Relaxed structures from a DFT study of these cases:
- a 2-atom Ta cluster on monolayer h-BN
- a single Ta adatom on monolayer h-BN
- a 3-atom Ta cluster on monolayer h-BN
- a 4-atom Ta cluster on monolayer h-BN
- a 5-atom Ta cluster on monolayer h-BN
- a 6-atom Ta cluster on monolayer h-BN

They can include metastable forms and reference structures, such as a clean host or a free molecule. Learned potentials proposed many of the starting structures, and made any amorphous part.

A slab (B25N25Ta, net moment 3 μB), relaxed in r2SCAN+rVV10:
51
Lattice="12.4975 0 0 6.2488 10.8232 0 0 0 18.5" pbc="T T F"
B 9.998 -0.001 1.984
B 12.493 -0.001 1.998
N 1.244 0.723 2.007
N 6.258 0.723 1.987
N 8.751 0.722 1.975
N 11.247 0.722 1.986
B 6.255 2.165 1.988
B 8.75 2.164 1.972
B 11.246 2.165 1.983
B 13.742 2.168 2.006
N 2.494 2.891 2.016
N 5.002 2.888 2.005
N 7.5 2.887 1.968
N 9.998 2.886 1.975
N 12.496 2.887 1.989
B 5 4.334 1.998
B 7.499 4.33 1.974
B 9.998 4.329 1.976
B 12.497 4.33 1.989
B 14.995 4.334 2.002
N 3.749 5.051 2.001
N 6.25 5.052 1.982
N 8.748 5.051 1.973
N 11.248 5.051 1.981
N 13.746 5.052 1.993
B 3.749 6.495 1.999
B 6.248 6.494 1.989
B 8.748 6.493 1.983
B 11.249 6.493 1.986
B 13.748 6.494 1.993
N 4.999 7.215 1.995
N 7.498 7.215 1.988
N 9.998 7.214 1.985
N 12.498 7.213 1.988
N 14.997 7.215 1.997
B 4.998 8.658 1.997
B 7.495 8.656 2.006
B 10 8.653 2.012
B 12.501 8.654 1.999
B 14.997 8.658 1.996
N 6.248 9.38 2.001
N 8.747 9.377 2.025
N 11.25 9.371 2.013
N 13.749 9.379 1.996
N 16.247 9.38 1.993
B 13.753 10.822 1.986
N 3.748 0.724 2.116
B 3.746 2.188 2.075
B 8.728 10.815 2.081
B 11.268 10.812 2.09
Ta 3.908 0.692 4.411

A slab (B25N25Ta, net moment 5 μB), relaxed in r2SCAN+rVV10:
51
Lattice="12.4975 0 0 6.2488 10.8232 0 0 0 18.5" pbc="T T F"
B 2.505 0.003 2.007
B 5 0 1.983
B 7.497 0 1.982
B 9.993 0.003 2.006
N 1.256 0.727 2.015
N 3.752 0.723 1.984
N 6.249 0.722 1.977
N 8.746 0.723 1.984
N 11.242 0.727 2.014
B 1.252 2.169 2.002
B 3.75 2.166 1.983
B 6.249 2.165 1.976
B 8.748 2.166 1.982
B 11.246 2.169 2.001
N 2.501 2.888 1.987
N 4.999 2.886 1.977
N 7.498 2.886 1.976
N 9.997 2.888 1.987
N 12.498 2.887 2.001
B 2.499 4.329 1.989
B 4.998 4.328 1.982
B 7.499 4.328 1.982
B 9.999 4.329 1.988
B 12.498 4.33 1.995
N 3.749 5.049 1.988
N 6.249 5.048 1.984
N 8.749 5.049 1.987
N 11.248 5.051 1.993
N 13.747 5.051 1.993
B 3.746 6.49 2.002
B 6.249 6.488 2.006
B 8.751 6.49 2.001
B 11.248 6.494 1.996
B 13.747 6.494 1.996
N 4.997 7.207 2.015
N 7.501 7.207 2.014
N 9.999 7.215 2.002
N 12.498 7.215 1.993
N 14.996 7.215 2.002
B 10.003 8.658 2.001
B 12.498 8.658 1.989
B 14.992 8.658 2.002
N 8.757 9.382 2.015
N 11.25 9.38 1.987
N 13.745 9.38 1.987
N 16.239 9.382 2.015
B 12.498 0.02 2.072
B 7.516 8.648 2.072
B 17.479 8.648 2.073
N 6.249 9.38 2.058
Ta 6.247 9.38 4.35

A slab (B25N25Ta, net moment 3 μB), relaxed in r2SCAN+rVV10:
51
Lattice="12.4975 0 0 6.2488 10.8232 0 0 0 18.5" pbc="T T F"
N 6.247 0.722 1.944
N 8.733 0.729 1.905
B 6.247 2.166 1.924
B 8.742 2.171 1.929
N 5.001 2.887 1.93
N 7.497 2.889 1.915
B 4.999 4.328 1.925
B 7.499 4.329 1.928
N 3.749 5.049 1.946
N 6.25 5.048 1.915
B 6.251 6.486 1.928
N 4.998 7.199 1.907
B 4.998 0.001 1.984
B 7.49 0.002 1.952
B 9.979 0.022 1.963
N 3.757 0.724 1.993
B 3.752 2.166 1.972
N 2.506 2.892 1.995
N 9.996 2.887 1.976
B 2.5 4.328 1.986
B 9.998 4.332 1.984
B 12.497 4.327 2.039
N 13.746 5.05 2.017
N 8.748 5.051 1.956
N 11.247 5.05 2.019
B 3.746 6.486 1.954
B 8.75 6.492 1.982
B 11.246 6.493 2.024
B 13.743 6.49 2.021
N 7.499 7.213 1.973
N 9.997 7.215 2.017
N 12.496 7.215 2.033
N 14.996 7.214 2.01
B 5.009 8.632 1.964
B 14.982 8.65 2.04
B 7.506 8.65 2.047
B 9.995 8.659 2.035
B 12.493 8.657 2.019
N 11.246 9.38 2.013
N 13.745 9.38 2.008
N 16.248 9.381 2.05
B 2.505 0.011 2.06
N 1.281 0.74 2.113
N 11.233 0.719 2.065
B 1.262 2.164 2.063
B 11.245 2.176 2.05
N 12.497 2.884 2.074
N 6.239 9.368 2.064
N 8.746 9.38 2.07
B 0.034 0.019 2.32
Ta 17.485 10.103 3.995

A slab (B25N25Ta, net moment 5 μB), relaxed in PBEsol:
51
Lattice="12.5185 0 0 6.2592 10.8413 0 0 0 18.5311" pbc="T T F"
B 2.51 0.004 2.016
B 5.009 0 1.983
B 7.509 0 1.983
B 10.008 0.004 2.016
N 1.259 0.73 2.026
N 3.758 0.724 1.987
N 6.259 0.723 1.976
N 8.76 0.724 1.987
N 11.259 0.73 2.026
B 1.255 2.173 2.006
B 3.757 2.17 1.983
B 6.259 2.168 1.975
B 8.762 2.17 1.983
B 11.264 2.173 2.006
N 2.506 2.893 1.988
N 5.008 2.891 1.976
N 7.511 2.891 1.976
N 10.013 2.893 1.988
N 12.519 2.893 2.003
B 2.504 4.337 1.988
B 5.007 4.335 1.983
B 7.512 4.335 1.983
B 10.015 4.337 1.988
B 12.519 4.337 1.994
N 3.755 5.056 1.989
N 6.259 5.056 1.987
N 8.764 5.057 1.988
N 11.267 5.059 1.992
N 13.77 5.059 1.992
B 3.753 6.5 2.006
B 6.259 6.497 2.016
B 8.766 6.5 2.006
B 11.267 6.504 1.994
B 13.77 6.505 1.994
N 5.005 7.217 2.026
N 7.514 7.217 2.026
N 10.016 7.227 2.004
N 12.518 7.228 1.992
N 15.021 7.227 2.004
B 10.021 8.673 2.006
B 12.519 8.673 1.988
B 15.017 8.673 2.006
N 6.259 9.396 2.044
N 8.773 9.399 2.026
N 11.269 9.397 1.989
N 13.768 9.397 1.989
N 16.264 9.399 2.026
B 12.519 0.022 2.087
B 7.53 8.662 2.087
B 17.507 8.662 2.087
Ta 6.258 9.396 4.273

A slab (B25N25Ta, net moment 3 μB), relaxed in rev-vdW-DF2:
51
Lattice="12.5465 0 0 6.2732 10.8656 0 0 0 18.5725" pbc="T T F"
B 2.514 0.001 2.018
B 5.019 0 1.985
B 7.526 0 1.977
B 10.031 0.003 1.994
N 1.259 0.728 2.041
N 3.765 0.725 1.996
N 6.273 0.725 1.978
N 8.78 0.726 1.972
N 11.286 0.729 2.009
B 1.256 2.178 2.025
B 3.764 2.174 2.001
B 6.273 2.173 1.982
B 8.781 2.175 1.977
B 11.29 2.178 2.003
N 2.51 2.899 2.01
N 5.018 2.898 1.992
N 7.527 2.898 1.977
N 10.036 2.899 1.983
N 12.546 2.898 2.018
B 2.509 4.347 2.011
B 5.018 4.346 2.001
B 7.529 4.346 1.985
B 10.038 4.346 1.988
B 12.547 4.347 2.011
N 3.763 5.07 2.01
N 6.273 5.069 1.995
N 8.784 5.069 1.983
N 11.292 5.07 1.998
N 13.801 5.071 2.013
B 6.274 6.515 2.018
B 8.787 6.515 1.993
B 11.293 6.519 1.997
B 13.801 6.519 2.011
B 16.307 6.516 2.025
N 5.017 7.238 2.041
N 7.531 7.237 2.008
N 10.039 7.243 1.994
N 12.547 7.243 1.998
N 15.055 7.243 2.018
B 10.043 8.691 1.994
B 12.547 8.692 1.988
B 15.05 8.692 2.003
N 8.79 9.418 2.009
N 11.294 9.417 1.983
N 13.799 9.417 1.983
N 16.303 9.42 2.009
B 12.544 0.023 2.096
B 7.549 8.681 2.081
B 17.544 8.683 2.096
N 6.274 9.416 2.117
Ta 6.285 9.409 4.41

A slab (B25N25Ta2), relaxed in r2SCAN+rVV10:
52
Lattice="12.4975 0 0 6.2488 10.8232 0 0 0 18.5" pbc="T T F"
N 11.248 0.721 1.946
B 11.248 2.164 1.931
N 9.999 2.886 1.928
N 12.497 2.886 1.929
B 9.998 4.331 1.915
B 12.497 4.331 1.916
N 11.248 5.049 1.903
N 3.748 5.053 1.947
N 6.25 5.053 1.946
N 8.749 5.051 1.922
N 13.747 5.051 1.923
B 8.749 6.494 1.937
B 11.248 6.493 1.92
B 13.746 6.494 1.937
N 9.997 7.211 1.936
N 12.498 7.211 1.936
N 1.242 0.723 1.993
N 8.756 0.723 1.99
B 8.752 2.167 1.973
B 13.743 2.167 1.976
N 2.497 2.89 2.002
N 4.999 2.894 2.004
N 7.502 2.89 1.999
B 4.999 4.333 1.959
B 7.499 4.335 1.952
B 14.996 4.335 1.954
B 3.749 6.495 1.954
B 6.249 6.495 1.954
N 4.999 7.216 1.961
N 7.498 7.215 1.964
N 14.997 7.216 1.964
B 4.999 8.657 1.976
B 7.498 8.656 2.009
B 10.009 8.652 2.029
B 12.486 8.652 2.029
B 14.997 8.656 2.009
N 6.248 9.379 1.987
N 16.247 9.379 1.987
B 16.252 10.821 1.971
B 18.742 10.821 1.972
B 3.747 2.182 2.096
B 6.251 2.182 2.093
N 8.747 9.378 2.077
N 11.248 9.359 2.082
N 13.748 9.378 2.076
B 8.728 10.818 2.098
B 13.768 10.818 2.095
N 3.725 0.733 2.24
N 6.273 0.733 2.237
B 11.248 10.791 2.463
Ta 3.87 0.585 4.516
Ta 6.133 0.596 4.514

A slab (B25N25Ta2), relaxed in r2SCAN+rVV10:
52
Lattice="12.4975 0 0 6.2488 10.8232 0 0 0 18.5" pbc="T T F"
B 2.499 0 1.934
N 1.25 0.722 1.945
N 3.749 0.721 1.934
N 6.249 0.721 1.926
N 7.5 2.884 1.945
N 8.751 5.05 1.944
B 11.249 6.495 1.94
N 9.998 7.216 1.925
N 12.494 7.217 1.94
B 9.999 8.658 1.921
B 12.497 8.659 1.925
N 8.749 9.381 1.933
N 11.246 9.381 1.909
N 13.744 9.383 1.939
B 11.249 10.822 1.921
B 13.747 10.822 1.94
B 9.996 0.001 2.006
B 12.498 0.005 1.969
N 8.748 0.721 1.963
N 11.248 0.722 1.984
B 3.75 2.16 1.977
B 6.253 2.161 1.954
B 8.749 2.163 1.952
B 11.246 2.165 1.973
B 13.743 2.162 1.97
N 2.497 2.879 1.992
N 5.001 2.881 2.001
N 9.998 2.886 1.959
N 12.497 2.886 1.984
B 7.502 4.327 1.957
B 9.999 4.329 1.952
B 12.496 4.33 2.006
N 6.255 5.047 1.999
N 11.248 5.051 1.963
B 8.753 6.492 1.953
B 13.747 6.507 2.031
N 7.503 7.216 1.999
B 7.503 8.661 1.975
B 14.986 8.652 2.03
N 6.254 9.386 1.988
B 5.013 4.319 2.093
B 14.982 4.314 2.096
N 13.745 5.051 2.074
B 6.264 6.487 2.091
N 14.979 7.226 2.085
B 17.502 8.679 2.091
N 16.245 9.382 2.073
N 3.748 5.024 2.239
N 5.021 7.231 2.234
B 16.219 6.51 2.464
Ta 3.724 5.21 4.514
Ta 4.826 7.188 4.509

A slab (B25N25Ta2), relaxed in PBEsol:
52
Lattice="12.5185 0 0 6.2592 10.8413 0 0 0 18.5311" pbc="T T F"
N 10.015 2.89 1.946
N 12.518 2.89 1.947
B 5.008 4.344 1.94
B 10.015 4.337 1.919
B 12.518 4.337 1.919
N 3.754 5.065 1.935
N 6.261 5.065 1.934
N 8.763 5.059 1.921
N 11.267 5.055 1.899
N 13.77 5.059 1.921
B 6.26 6.508 1.95
B 8.764 6.504 1.931
B 11.267 6.502 1.904
B 13.77 6.504 1.931
B 16.273 6.508 1.95
N 10.014 7.221 1.919
N 12.519 7.221 1.92
N 1.244 0.724 2.025
N 8.771 0.724 2.025
N 11.267 0.723 1.977
B 8.766 2.171 1.996
B 11.267 2.167 1.954
B 13.767 2.17 1.996
N 2.502 2.895 2.011
N 5.008 2.908 1.978
N 7.513 2.895 2.01
B 7.511 4.342 1.951
B 15.022 4.342 1.951
N 5.007 7.23 1.963
N 7.512 7.229 1.964
N 15.021 7.229 1.965
B 5.007 8.672 1.993
B 7.512 8.671 2.023
B 10.025 8.664 2.009
B 12.508 8.664 2.01
B 15.021 8.671 2.023
N 6.259 9.396 2.012
N 11.267 9.371 2.039
N 16.274 9.396 2.012
B 16.278 10.839 2.002
B 18.773 10.839 2.002
B 3.759 2.188 2.093
B 6.256 2.188 2.092
N 8.764 9.393 2.09
N 13.769 9.393 2.091
B 8.743 10.836 2.124
B 13.791 10.836 2.125
N 3.739 0.736 2.224
N 6.276 0.736 2.225
B 11.267 10.798 2.431
Ta 3.91 0.604 4.463
Ta 6.105 0.602 4.463

A slab (B25N25Ta2), relaxed in rev-vdW-DF2:
52
Lattice="12.5465 0 0 6.2732 10.8656 0 0 0 18.5725" pbc="T T F"
B 11.292 2.172 1.948
N 10.037 2.897 1.944
N 12.547 2.897 1.944
B 10.037 4.347 1.923
B 12.546 4.347 1.923
N 3.762 5.075 1.946
N 6.275 5.075 1.946
N 8.783 5.07 1.927
N 11.292 5.067 1.907
N 13.801 5.07 1.927
B 8.784 6.519 1.939
B 11.292 6.517 1.916
B 13.8 6.519 1.939
N 10.037 7.238 1.931
N 12.547 7.238 1.931
N 1.248 0.726 2.013
N 8.789 0.726 2.013
N 11.292 0.724 1.967
B 8.785 2.175 1.989
B 13.798 2.175 1.989
N 2.508 2.9 2.007
N 5.019 2.91 1.995
N 7.529 2.9 2.006
B 5.019 4.351 1.953
B 7.528 4.351 1.955
B 15.056 4.351 1.956
B 6.274 6.522 1.959
B 16.31 6.522 1.959
N 5.019 7.245 1.971
N 7.529 7.245 1.971
N 15.055 7.245 1.971
B 5.019 8.691 1.992
B 7.529 8.691 2.022
B 10.048 8.685 2.019
B 12.535 8.685 2.019
B 15.055 8.691 2.022
N 6.273 9.417 2.007
N 16.31 9.417 2.007
B 16.314 10.864 1.992
B 18.816 10.864 1.992
B 3.765 2.191 2.098
B 6.272 2.191 2.098
N 8.783 9.415 2.088
N 11.292 9.395 2.06
N 13.8 9.415 2.089
B 8.763 10.861 2.122
B 13.821 10.861 2.122
N 3.744 0.738 2.258
N 6.293 0.738 2.258
B 11.292 10.824 2.46
Ta 3.918 0.587 4.534
Ta 6.12 0.586 4.534

A slab (B25N25Ta3, net moment 1 μB), relaxed in r2SCAN+rVV10:
53
Lattice="12.4975 0 0 6.2488 10.8232 0 0 0 18.5" pbc="T T F"
B 0.003 0.001 1.89
B 2.497 0.002 1.888
N 1.25 0.722 1.866
N 3.745 0.724 1.9
N 11.252 0.724 1.903
B 1.25 2.162 1.888
B 3.748 2.164 1.89
B 6.247 2.167 1.918
B 8.751 2.167 1.92
B 11.25 2.164 1.892
N 2.5 2.881 1.9
N 4.999 2.886 1.9
N 7.499 2.887 1.899
N 9.998 2.886 1.901
N 12.498 2.881 1.902
B 5 4.326 1.918
B 7.498 4.329 1.888
B 9.997 4.326 1.92
N 6.249 5.051 1.898
N 8.748 5.051 1.9
B 6.252 6.494 1.92
B 8.745 6.494 1.92
N 7.499 7.216 1.901
B 7.498 8.661 1.892
N 6.253 9.383 1.903
N 8.744 9.383 1.902
B 7.498 0.021 2.043
N 6.244 0.727 1.987
N 8.754 0.728 1.99
B 12.505 4.318 2.011
B 14.989 4.318 2.009
N 3.752 5.043 1.987
N 11.245 5.043 1.99
B 3.768 6.483 2.043
B 11.229 6.483 2.044
N 5.007 7.217 1.99
N 9.99 7.217 1.991
B 9.992 8.671 2.011
B 17.502 8.671 2.013
B 11.234 10.822 2.009
B 16.26 10.822 2.013
N 13.747 5.018 2.148
N 11.22 9.397 2.148
N 12.471 7.2 2.229
N 15.024 7.2 2.23
N 13.747 9.411 2.23
N 16.276 9.397 2.152
B 13.747 6.464 2.436
B 12.472 8.674 2.437
B 15.023 8.673 2.438
Ta 12.53 7.233 4.458
Ta 14.964 7.234 4.459
Ta 13.747 9.341 4.46

A slab (B25N25Ta3, net moment 1 μB), relaxed in r2SCAN+rVV10:
53
Lattice="12.4975 0 0 6.2488 10.8232 0 0 0 18.5" pbc="T T F"
B -0.002 -0.001 1.889
B 2.497 0.003 1.916
B 5.001 0.003 1.917
B 7.5 -0.001 1.891
N 1.249 0.721 1.898
N 3.749 0.722 1.896
N 6.249 0.721 1.9
N 8.748 0.717 1.902
N 11.248 0.717 1.899
B 1.251 2.161 1.918
B 3.749 2.165 1.888
B 6.247 2.161 1.921
N 2.5 2.886 1.898
N 4.999 2.886 1.9
B 2.503 4.33 1.92
B 4.995 4.33 1.922
N 3.749 5.051 1.902
B 3.749 6.496 1.893
N 4.995 7.218 1.903
N 15.001 7.218 1.903
B 15 8.66 1.888
B 17.494 8.66 1.887
N 6.245 9.383 1.899
N 13.752 9.383 1.901
N 16.247 9.38 1.864
B 16.247 10.82 1.886
B 8.756 2.153 2.015
B 11.24 2.154 2.011
N 7.496 2.878 1.995
N 12.5 2.878 1.988
B 7.48 4.318 2.047
B 12.516 4.318 2.043
N 6.241 5.052 1.995
N 13.755 5.052 1.992
B 6.243 6.506 2.015
B 13.753 6.506 2.014
B 7.485 8.657 2.009
B 9.998 8.68 2.04
B 12.511 8.658 2.012
N 8.743 9.386 1.985
N 11.253 9.386 1.987
N 9.998 2.853 2.153
N 8.722 5.035 2.23
N 11.274 5.035 2.229
N 7.47 7.232 2.152
N 9.998 7.246 2.227
N 12.527 7.232 2.153
B 9.998 4.299 2.438
B 8.723 6.509 2.436
B 11.273 6.509 2.437
Ta 8.782 5.072 4.456
Ta 11.215 5.073 4.455
Ta 9.999 7.18 4.453

A slab (B25N25Ta3, net moment 1 μB), relaxed in PBEsol:
53
Lattice="12.5185 0 0 6.2592 10.8413 0 0 0 18.5311" pbc="T T F"
B 2.502 0.003 1.921
B 5.01 0.003 1.921
N 1.251 0.723 1.901
N 3.755 0.723 1.897
N 6.26 0.723 1.901
N 8.763 0.718 1.905
N 11.266 0.718 1.905
B 1.253 2.165 1.921
B 3.756 2.168 1.885
B 6.258 2.165 1.921
N 2.504 2.891 1.897
N 5.007 2.891 1.897
B 2.507 4.337 1.921
B 5.004 4.337 1.921
N 3.756 5.06 1.901
B 3.756 6.507 1.893
N 5.003 7.23 1.906
N 15.026 7.23 1.905
B 15.025 8.675 1.891
B 17.523 8.675 1.891
N 6.255 9.398 1.906
N 13.775 9.398 1.905
N 16.274 9.396 1.868
B 6.257 10.84 1.894
B 13.772 10.84 1.893
B 16.274 10.838 1.891
B 8.77 2.157 2.019
B 11.259 2.156 2.019
N 7.508 2.882 1.996
N 12.521 2.882 1.997
N 6.25 5.061 1.997
N 13.779 5.061 1.997
B 6.253 6.517 2.019
B 13.777 6.517 2.019
B 7.497 8.672 2.019
B 12.532 8.672 2.019
N 8.757 9.403 1.997
N 11.273 9.402 1.996
B 7.491 4.325 2.054
B 12.539 4.325 2.053
B 10.015 8.696 2.054
N 10.015 2.857 2.159
N 8.738 5.045 2.225
N 11.291 5.045 2.224
N 7.482 7.244 2.16
N 12.548 7.244 2.159
N 10.015 7.256 2.225
B 10.015 4.307 2.436
B 8.738 6.519 2.437
B 11.292 6.519 2.436
Ta 8.796 5.077 4.43
Ta 11.235 5.077 4.43
Ta 10.015 7.19 4.43

A slab (B25N25Ta3, net moment 1 μB), relaxed in rev-vdW-DF2:
53
Lattice="12.5465 0 0 6.2732 10.8656 0 0 0 18.5725" pbc="T T F"
B -0.002 -0.001 1.9
B 2.507 0.003 1.922
B 5.021 0.003 1.922
B 7.529 -0.001 1.901
N 1.254 0.724 1.905
N 3.764 0.725 1.9
N 6.273 0.724 1.905
N 8.783 0.72 1.914
N 11.292 0.72 1.914
B 1.256 2.17 1.922
B 3.764 2.173 1.889
B 6.272 2.17 1.923
N 2.51 2.897 1.9
N 5.018 2.897 1.901
B 2.512 4.347 1.922
B 5.015 4.347 1.923
N 3.764 5.071 1.906
B 3.764 6.521 1.901
N 5.015 7.246 1.914
N 15.06 7.246 1.914
B 15.058 8.694 1.902
B 17.563 8.694 1.902
N 6.269 9.419 1.914
N 13.805 9.419 1.914
N 16.311 9.417 1.881
B 16.31 10.863 1.902
B 8.79 2.163 2.021
B 11.285 2.163 2.021
N 7.525 2.89 1.995
N 12.549 2.89 1.994
N 6.266 5.072 1.995
N 13.809 5.072 1.995
B 6.268 6.531 2.021
B 13.807 6.531 2.021
B 7.515 8.692 2.021
B 12.559 8.692 2.021
N 8.777 9.422 1.994
N 11.297 9.422 1.994
B 7.509 4.335 2.053
B 12.565 4.335 2.052
B 10.037 8.714 2.052
N 10.037 2.865 2.161
N 8.757 5.056 2.243
N 11.317 5.056 2.243
N 7.5 7.26 2.161
N 10.037 7.273 2.242
N 12.574 7.26 2.161
B 10.037 4.317 2.441
B 8.757 6.534 2.441
B 11.318 6.534 2.441
Ta 8.812 5.088 4.479
Ta 11.263 5.088 4.479
Ta 10.038 7.21 4.478

A slab (B25N25Ta4, net moment 2 μB), relaxed in r2SCAN+rVV10:
54
Lattice="12.4975 0 0 6.2488 10.8232 0 0 0 18.5" pbc="T T F"
B 2.499 0 1.845
N 1.249 0.723 1.851
N 3.749 0.721 1.867
B 1.253 2.166 1.875
B 3.747 2.164 1.902
N 2.5 2.887 1.873
N 12.505 2.893 1.943
B 2.505 4.329 1.893
N 3.746 5.053 1.886
B 3.749 6.494 1.873
B 13.754 6.498 1.93
N 4.996 7.217 1.869
N 10.008 7.219 1.942
N 12.503 7.219 1.95
N 14.997 7.215 1.87
B 4.997 8.658 1.86
B 7.498 8.661 1.887
B 10.001 8.661 1.874
B 12.5 8.663 1.893
B 14.997 8.658 1.873
N 6.249 9.38 1.863
N 8.749 9.379 1.85
N 11.248 9.38 1.873
N 13.747 9.376 1.886
N 16.247 9.377 1.869
B 6.251 10.821 1.887
B 11.246 10.822 1.902
N 6.245 0.715 1.992
N 11.25 0.717 1.98
B 11.266 2.158 2.049
N 4.991 2.886 1.992
B 4.995 4.338 1.992
N 13.753 5.053 1.95
B 6.236 6.489 1.98
B 8.752 6.513 2.048
N 7.496 7.22 1.98
B 13.753 10.815 1.993
B 16.236 10.815 1.981
N 8.746 0.692 2.106
B 6.229 2.153 2.068
B 12.523 4.327 2.084
N 6.222 5.064 2.105
B 11.258 6.518 2.084
N 7.466 2.867 2.294
N 10.024 2.858 2.289
N 8.736 5.087 2.288
N 11.294 5.077 2.361
B 8.741 2.123 2.458
B 7.458 4.344 2.457
B 10.006 4.334 2.584
Ta 10.026 2.749 4.511
Ta 7.59 2.94 4.532
Ta 8.643 5.145 4.511
Ta 11.112 4.974 4.656

A slab (B25N25Ta4), relaxed in r2SCAN+rVV10:
54
Lattice="12.4975 0 0 6.2488 10.8232 0 0 0 18.5" pbc="T T F"
B 10.002 0 1.94
B 12.493 0 1.941
N 11.248 0.722 1.922
B 11.248 2.167 1.904
N 10.002 2.889 1.906
N 12.494 2.889 1.906
B 10.001 4.331 1.894
B 12.495 4.331 1.893
N 8.752 5.053 1.906
N 11.248 5.051 1.873
N 13.744 5.053 1.904
B 6.251 6.497 1.939
B 8.75 6.493 1.904
B 11.248 6.491 1.894
B 13.745 6.492 1.903
B 16.245 6.497 1.938
N 4.999 7.216 1.922
N 7.499 7.215 1.922
N 9.998 7.211 1.906
N 12.498 7.211 1.905
N 14.997 7.215 1.921
B 4.999 8.659 1.915
B 7.496 8.655 1.941
B 14.999 8.655 1.939
N 6.249 9.38 1.923
N 16.247 9.38 1.922
N 1.244 0.723 1.996
N 8.754 0.723 1.995
B 8.753 2.177 2.001
B 13.742 2.177 2.001
B 4.999 4.345 2.017
B 7.512 4.328 2.001
B 14.984 4.328 1.998
N 3.745 5.055 1.991
N 6.253 5.055 1.994
B 10.006 8.648 2.002
B 12.489 8.648 1.999
N 8.747 9.374 1.996
N 13.748 9.374 1.992
B 8.734 10.815 2.02
B 13.761 10.815 2.018
N 2.477 2.899 2.109
N 7.522 2.899 2.11
N 11.248 9.354 2.11
N 3.723 0.707 2.214
N 6.274 0.707 2.214
N 4.999 2.916 2.212
B 3.723 2.18 2.408
B 6.275 2.18 2.409
B 11.248 10.793 2.409
Ta 3.732 0.713 4.515
Ta 6.267 0.713 4.515
Ta 4.999 2.909 4.513
Ta 5 1.448 6.675

A slab (B25N25Ta4, net moment 2 μB), relaxed in PBEsol:
54
Lattice="12.5185 0 0 6.2592 10.8413 0 0 0 18.5311" pbc="T T F"
B 2.504 0 1.841
N 1.252 0.723 1.847
N 8.763 9.396 1.847
B 5.006 -0.001 1.906
N 3.755 0.723 1.868
B 1.257 2.168 1.876
B 3.754 2.168 1.906
N 2.505 2.891 1.877
B 2.509 4.335 1.9
N 3.752 5.061 1.892
B 3.755 6.505 1.877
B 13.777 6.508 1.939
N 5.004 7.229 1.871
N 10.023 7.235 1.949
N 15.021 7.227 1.874
B 5.006 8.672 1.859
B 7.51 8.676 1.884
B 10.018 8.678 1.875
B 12.52 8.678 1.9
B 15.022 8.672 1.877
N 6.259 9.396 1.86
N 11.268 9.397 1.876
N 13.77 9.392 1.893
N 16.274 9.392 1.871
B 6.262 10.839 1.884
N 6.255 0.716 2.003
N 11.27 0.717 1.982
N 4.999 2.891 2.003
N 12.529 2.894 1.95
B 5.003 4.346 2.002
N 13.777 5.061 1.962
B 6.246 6.5 1.985
N 7.508 7.233 1.982
N 12.524 7.232 1.961
B 13.776 10.833 2.003
B 16.263 10.832 1.986
N 8.761 0.692 2.119
B 6.238 2.156 2.085
B 11.288 2.16 2.054
B 12.546 4.331 2.093
N 6.231 5.073 2.118
B 8.766 6.527 2.053
B 11.275 6.531 2.092
N 7.48 2.873 2.305
N 10.039 2.862 2.276
N 8.75 5.094 2.275
N 11.309 5.084 2.336
B 8.757 2.125 2.468
B 7.471 4.353 2.467
B 10.023 4.341 2.565
Ta 10.064 2.768 4.474
Ta 7.619 2.955 4.513
Ta 8.68 5.165 4.473
Ta 11.147 4.992 4.602

A slab (B25N25Ta4, net moment 2 μB), relaxed in rev-vdW-DF2:
54
Lattice="12.5465 0 0 6.2732 10.8656 0 0 0 18.5725" pbc="T T F"
B 2.51 0 1.855
N 1.254 0.725 1.86
N 3.763 0.724 1.879
B 1.259 2.174 1.886
B 3.762 2.172 1.913
N 2.51 2.898 1.886
B 2.514 4.345 1.905
N 3.761 5.072 1.898
B 3.763 6.519 1.884
B 13.807 6.523 1.94
N 5.016 7.245 1.878
N 15.055 7.243 1.881
B 5.017 8.691 1.866
B 7.527 8.695 1.891
B 10.04 8.696 1.886
B 12.548 8.697 1.904
B 15.055 8.692 1.884
N 6.273 9.417 1.868
N 8.783 9.416 1.86
N 11.293 9.417 1.886
N 13.801 9.413 1.897
N 16.31 9.414 1.878
B 6.275 10.863 1.891
B 11.29 10.864 1.913
N 6.269 0.718 2.001
N 11.294 0.72 1.981
N 5.011 2.897 2.001
N 12.555 2.902 1.958
B 5.015 4.355 2.001
N 13.807 5.073 1.96
B 6.261 6.514 1.985
N 7.525 7.248 1.981
N 10.046 7.249 1.957
N 12.551 7.248 1.96
B 13.806 10.858 2.001
B 16.3 10.858 1.985
N 8.78 0.696 2.113
B 6.252 2.161 2.08
B 11.311 2.166 2.057
B 12.572 4.343 2.09
N 6.248 5.083 2.113
B 8.786 6.54 2.056
B 11.302 6.543 2.09
N 7.496 2.879 2.31
N 10.061 2.87 2.293
N 8.771 5.105 2.292
N 11.335 5.095 2.346
B 8.776 2.131 2.459
B 7.489 4.361 2.458
B 10.048 4.352 2.575
Ta 10.08 2.763 4.518
Ta 8.687 5.175 4.517
Ta 7.624 2.953 4.555
Ta 11.167 4.999 4.665
